Relaxed surfaces of Nd2Zn6Ge3 (P-62m)

Miller indices refer to the conventional cell with roughly a = 7.6 Å, c = 4.3 Å. A slab's termination, or an adsorbate's site, needn't be the most stable one. Unless it was free, the lattice is the bulk crystal's, which may come from another functional.

A (11-21) slab (12 Ge, 8 Nd and 24 Zn atoms), relaxed in r2SCAN with the first 22 atoms held:
44
Lattice="8.624 0 0 -1.4147 8.5072 0 0 0 25.4957" pbc="T T F"
Zn 6.425 7.582 10.541
Ge 0.823 0.971 10.864
Ge 6.101 3.331 11.255
Ge 2.285 6.565 11.255
Nd 3.863 1.166 11.588
Nd 0.517 4.002 11.588
Zn 3.861 4.556 11.806
Zn 6.425 5.664 12.112
Zn 4.534 7.267 12.112
Zn 7.207 1.271 12.175
Zn 0.072 7.318 12.175
Zn 1.147 1.354 13.321
Ge 2.755 3.251 13.645
Ge 5.631 0.337 14.036
Ge -0.592 5.61 14.036
Nd 5.795 3.446 14.369
Nd 2.448 6.281 14.369
Zn 5.793 6.836 14.587
Zn 7.88 1.039 14.893
Zn -0.268 7.944 14.893
Zn 3.418 1.09 14.955
Zn 0.515 3.55 14.955
Ge 6.182 7.294 8.014
Ge 4.076 1.115 8.262
Ge 0.432 4.204 8.262
Zn 4.669 5.509 8.283
Nd 7.187 1.754 8.836
Nd 0.551 7.377 8.836
Zn 1.986 2.343 9.069
Zn 4.436 3.304 9.324
Zn 2.531 4.918 9.324
Zn 7.023 5.111 9.428
Zn 3.89 7.767 9.428
Zn 3.095 3.653 16.059
Ge 4.73 5.582 16.691
Nd 5.755 0.121 17.034
Ge 7.578 2.617 16.996
Nd -0.824 5.697 17.034
Ge 1.338 7.905 16.996
Zn 0.81 0.956 17.154
Zn 5.205 3.181 17.557
Zn 2.284 5.656 17.557
Zn 3.224 1.763 17.734
Zn 1.21 3.47 17.734

A (11-21) slab (24 Ge, 16 Nd and 48 Zn atoms), relaxed in r2SCAN with the first 40 atoms held:
88
Lattice="8.624 0 0 2.8295 17.0144 0 0 0 26.6424" pbc="T T F"
Ge 3.699 1.943 11.255
Ge 7.516 5.177 11.255
Ge 5.114 10.45 11.255
Ge 8.93 13.684 11.255
Nd 1.932 4.505 11.588
Nd 5.278 7.341 11.588
Nd 3.346 13.012 11.588
Nd 6.693 15.848 11.588
Zn 5.276 3.951 11.806
Zn 6.691 12.458 11.806
Zn 5.948 1.24 12.112
Zn 7.84 2.843 12.112
Zn 7.363 9.747 12.112
Zn 9.254 11.35 12.112
Zn 1.486 1.189 12.175
Zn 8.622 7.236 12.175
Zn 2.901 9.696 12.175
Zn 10.037 15.743 12.175
Zn 2.562 7.153 13.321
Zn 3.977 15.661 13.321
Ge 4.169 5.257 13.645
Ge 5.584 13.764 13.645
Ge 0.823 2.897 14.036
Ge 7.046 8.171 14.036
Ge 2.238 11.405 14.036
Ge 8.46 16.678 14.036
Nd 3.863 2.226 14.369
Nd 7.209 5.062 14.369
Nd 5.278 10.733 14.369
Nd 8.624 13.569 14.369
Zn 7.207 1.672 14.587
Zn 8.622 10.179 14.587
Zn 1.147 0.564 14.893
Zn 9.295 7.468 14.893
Zn 2.562 9.071 14.893
Zn 10.709 15.975 14.893
Zn 1.93 4.957 14.955
Zn 4.833 7.417 14.955
Zn 3.344 13.464 14.955
Zn 6.247 15.924 14.955
Ge 7.606 1.239 7.99
Ge 8.765 9.996 8.098
Ge 6.968 15.842 8.234
Zn 6.067 3.003 8.285
Ge 1.823 4.341 8.27
Ge 5.443 7.453 8.32
Ge 3.274 12.776 8.286
Nd 1.985 1.113 8.835
Nd 8.529 6.89 8.843
Nd 3.248 9.705 8.832
Nd 10.057 15.258 8.824
Zn 4.875 14.621 8.967
Zn 3.361 6.196 9.056
Zn 3.928 3.607 9.302
Zn 5.841 5.229 9.301
Zn 5.427 12.02 9.311
Zn 7.332 13.612 9.309
Zn 5.314 0.72 9.409
Zn 8.434 3.42 9.409
Zn 6.639 9.429 9.367
Zn 9.701 11.981 9.371
Zn 7.842 0.937 10.501
Zn 9.222 9.462 10.513
Ge 2.208 7.565 10.849
Ge 3.67 16.033 10.83
Zn 4.498 4.871 16.057
Zn 5.926 13.355 16.062
Ge 6.112 2.969 16.622
Ge 7.559 11.429 16.685
Ge 2.771 0.587 16.972
Ge 8.997 5.879 16.987
Nd 7.168 8.388 17.035
Ge 4.17 9.112 16.995
Nd 2.003 11.326 17.033
Ge 10.414 14.389 16.981
Nd 0.592 2.783 17.073
Zn 2.232 7.54 17.141
Nd 8.603 16.887 17.072
Zn 3.598 16.11 17.23
Zn 3.7 2.836 17.579
Zn 6.627 5.333 17.578
Zn 5.106 11.367 17.56
Zn 8.033 13.832 17.559
Zn 2.627 5.027 17.745
Zn 4.641 6.744 17.742
Zn 4.042 13.566 17.734
Zn 6.038 15.248 17.734
Zn 6.965 1.953 19.061

A (20-21) slab (12 Ge, 8 Nd and 24 Zn atoms), relaxed in r2SCAN with the first 18 atoms held:
44
Lattice="7.5971 0 0 3.7986 10.4842 0 0 0 25.5643" pbc="T T F"
Ge 1.444 0.019 10.988
Nd 3.799 7.732 11.175
Zn 8.313 2.4 11.286
Zn 2.197 4.766 11.602
Ge 4.709 4.766 11.602
Zn 8.313 7.133 11.917
Nd 3.799 1.801 12.029
Ge 9.041 9.514 12.216
Zn 6.499 9.138 12.682
Zn 6.166 6.355 12.883
Zn 6.499 3.572 13.083
Ge 1.444 3.197 13.549
Nd 7.597 0.425 13.736
Zn 8.313 5.577 13.848
Ge 4.709 7.944 14.163
Zn 9.794 7.944 14.163
Zn 8.313 10.311 14.479
Nd 3.799 4.979 14.59
Zn 10.063 10.46 8.066
Ge 5.269 7.311 8.2
Zn 2.877 7.937 8.246
Zn 4.763 9.773 8.475
Nd 3.865 4.6 8.696
Ge 4.702 1.62 8.927
Zn 2.127 1.652 8.973
Zn 8.488 3.868 9.284
Ge 9.014 6.292 9.547
Nd 7.555 9.064 9.487
Zn 6.487 5.94 9.932
Zn 6.205 3.201 10.206
Zn 6.496 0.565 10.675
Ge 5.247 2.184 14.861
Zn 2.651 1.827 15.355
Zn 6.196 9.558 15.53
Zn 6.436 6.729 15.805
Ge 8.968 6.489 16.205
Nd 7.597 3.597 16.318
Zn 8.442 8.88 16.525
Zn 6.111 0.422 16.573
Ge 0.978 0.653 16.88
Zn 4.426 3.162 16.979
Nd 3.871 8.217 17.073
Zn 2.953 5.116 17.447
Ge 5.37 5.384 17.715
